Relaxed surfaces of YOF (F-43m)

Miller indices refer to the conventional cell with roughly a = 5.4 Å. A slab's termination, or an adsorbate's site, needn't be the most stable one. Unless it was free, the lattice is the bulk crystal's, which may come from another functional.

A (110) slab (16 F, 16 O and 16 Y atoms), relaxed in r2SCAN:
48
Lattice="3.8059 0 0 0 10.7647 0 0 0 30.5235" pbc="T T F"
F 1.903 9.192 7.514
Y 0 0.011 7.894
O 1.903 1.146 7.854
F 0 6.813 9.261
Y 1.903 2.686 9.603
Y 1.903 8.137 9.601
O 0 9.451 9.618
F 0 1.297 9.672
O 0 3.876 9.652
Y 0 5.386 11.257
O 1.903 6.771 11.325
O 1.903 1.375 11.536
F 1.903 4.101 11.489
F 1.903 9.45 11.451
Y 0 0.052 11.578
F 0 6.734 13.252
F 0 1.376 13.438
Y 1.903 2.757 13.377
O 0 4.059 13.354
Y 1.903 8.075 13.35
O 0 9.429 13.379
Y 0 5.411 15.188
O 1.903 6.757 15.194
F 1.903 9.451 15.24
Y 0 0.028 15.336
O 1.903 1.375 15.329
F 1.903 4.069 15.284
O 0 4.046 17.145
F 0 6.759 17.086
Y 1.903 8.14 17.146
Y 1.903 2.693 17.173
O 0 9.441 17.17
F 0 1.352 17.271
Y 0 5.435 18.946
O 1.903 6.757 18.987
F 1.903 9.484 19.034
F 1.903 4.068 19.072
O 1.903 1.389 19.198
Y 0 0.004 19.267
Y 1.903 2.755 20.923
O 0 4.069 20.906
F 0 6.679 20.851
Y 1.903 8.068 20.921
O 0 9.258 20.872
F 0 1.43 21.262
Y 0 5.394 22.629
O 1.903 6.529 22.669
F 1.903 3.81 23.01

A (110) slab (8 F, 8 O and 8 Y atoms), relaxed in r2SCAN:
24
Lattice="3.8059 0 0 0 5.3823 0 0 0 28.6206" pbc="T T F"
F 1.903 3.963 7.412
Y 0 0.021 7.837
O 1.903 1.157 7.845
Y 1.903 2.705 9.446
O 0 4.068 9.523
F 0 1.408 9.619
F 1.903 4.042 11.414
Y 0 0.033 11.5
O 1.903 1.354 11.476
Y 1.903 2.718 13.332
F 0 1.377 13.378
O 0 4.067 13.352
F 1.903 4.068 15.243
Y 0 0.027 15.289
O 1.903 1.376 15.268
Y 1.903 2.724 17.121
O 0 4.045 17.145
F 0 1.351 17.206
F 1.903 4.099 19.001
O 1.903 1.377 19.098
Y 0 0.014 19.175
Y 1.903 2.712 20.784
O 0 3.848 20.775
F 0 1.272 21.209

A (331) slab (10 F, 10 O and 10 Y atoms), relaxed in r2SCAN with the first 12 atoms held:
30
Lattice="3.8059 0 0 1.9029 8.2947 0 0 0 27.0305" pbc="T T F"
O 1.903 2.183 11.354
Y 3.806 0.873 11.663
F 3.806 7.858 11.972
O 3.806 5.239 12.589
Y 1.903 3.929 12.898
F 3.806 2.619 13.207
O 0 0 13.824
Y 3.806 6.985 14.133
F 1.903 5.675 14.441
O 1.903 3.056 15.059
Y 3.806 1.746 15.367
F 1.903 0.437 15.676
O 1.903 1.319 7.812
F 3.806 6.98 8.024
Y 3.806 0.158 8.094
O 3.806 4.268 9.024
Y 1.903 3.094 9.199
F 3.806 1.747 9.595
O 1.903 7.452 10.055
Y 3.806 6.074 10.236
F 1.903 4.874 10.784
O 3.806 6.098 16.397
Y 1.903 4.772 16.651
F 3.806 3.484 16.9
O 3.806 0.832 17.5
Y 3.806 7.819 17.771
F 1.903 6.605 18.39
O 1.903 3.541 18.672
Y 3.806 2.474 18.904
F 1.903 0.964 19.608

A (111) slab (5 F, 5 O and 5 Y atoms), relaxed in r2SCAN with the first 5 atoms held:
15
Lattice="3.8059 0 0 -1.9029 3.296 0 0 0 29.2837" pbc="T T F"
F 1.903 1.099 12.311
O 0 2.197 13.865
Y 1.903 1.099 14.642
F 0 0 15.419
O 1.903 1.099 16.972
O 1.903 1.099 7.643
Y 0 0 8.219
F 0 2.197 9.147
O 0 0 10.713
Y 0 2.197 11.355
Y 0 0 17.623
F 0 2.197 18.56
O 0 0 20.134
Y 0 2.197 20.777
F 1.903 1.099 21.828

A (211) slab (20 F, 20 O and 20 Y atoms), relaxed in r2SCAN with the first 18 atoms held:
60
Lattice="7.6118 0 0 3.8059 9.3225 0 0 0 26.2866" pbc="T T F"
F 3.806 0.777 12.045
F 7.612 0.777 12.045
Y 3.806 3.107 12.045
Y 7.612 3.107 12.045
O 3.806 5.438 12.045
O 7.612 5.438 12.045
F 1.903 3.884 13.143
F 5.709 3.884 13.143
Y 5.709 6.215 13.143
Y 9.515 6.215 13.143
O 5.709 8.546 13.143
O 9.515 8.546 13.143
Y 0 0 14.242
Y 3.806 0 14.242
O 3.806 2.331 14.242
O 7.612 2.331 14.242
F 3.806 6.992 14.242
F 7.612 6.992 14.242
F 3.806 7.346 7.5
O 7.612 2.338 7.737
Y 7.612 0.139 7.922
F 3.806 2.969 7.91
F 1.996 0.707 8.583
F 5.616 0.707 8.583
Y 1.796 3.096 8.756
Y 5.815 3.096 8.756
O 5.64 5.239 9.03
O 9.583 5.239 9.03
Y 3.806 6.302 9.643
F 7.612 3.801 9.924
Y 7.612 6.165 9.93
O 3.806 8.657 9.869
O 7.612 8.353 10.091
O 2.005 2.37 10.862
O 5.607 2.37 10.862
Y 5.798 9.274 10.915
Y 9.426 9.274 10.915
F 5.612 6.999 10.963
F 9.612 6.999 10.963
F 1.865 0.718 15.315
F 5.746 0.718 15.315
Y 1.857 3.126 15.396
Y 5.754 3.126 15.396
O 5.736 5.462 15.391
O 9.487 5.462 15.391
F 3.806 3.873 16.3
Y 7.612 6.187 16.368
O 7.612 8.569 16.354
F 7.612 3.932 16.585
Y 3.806 6.16 16.749
O 3.806 8.609 16.726
Y 5.834 9.299 17.421
Y 9.389 9.299 17.421
O 2.1 2.135 17.455
O 5.512 2.135 17.455
F 5.904 7.015 17.75
F 9.32 7.015 17.75
Y 3.806 3.011 18.409
O 3.806 5.061 18.526
F 3.806 0.422 18.909
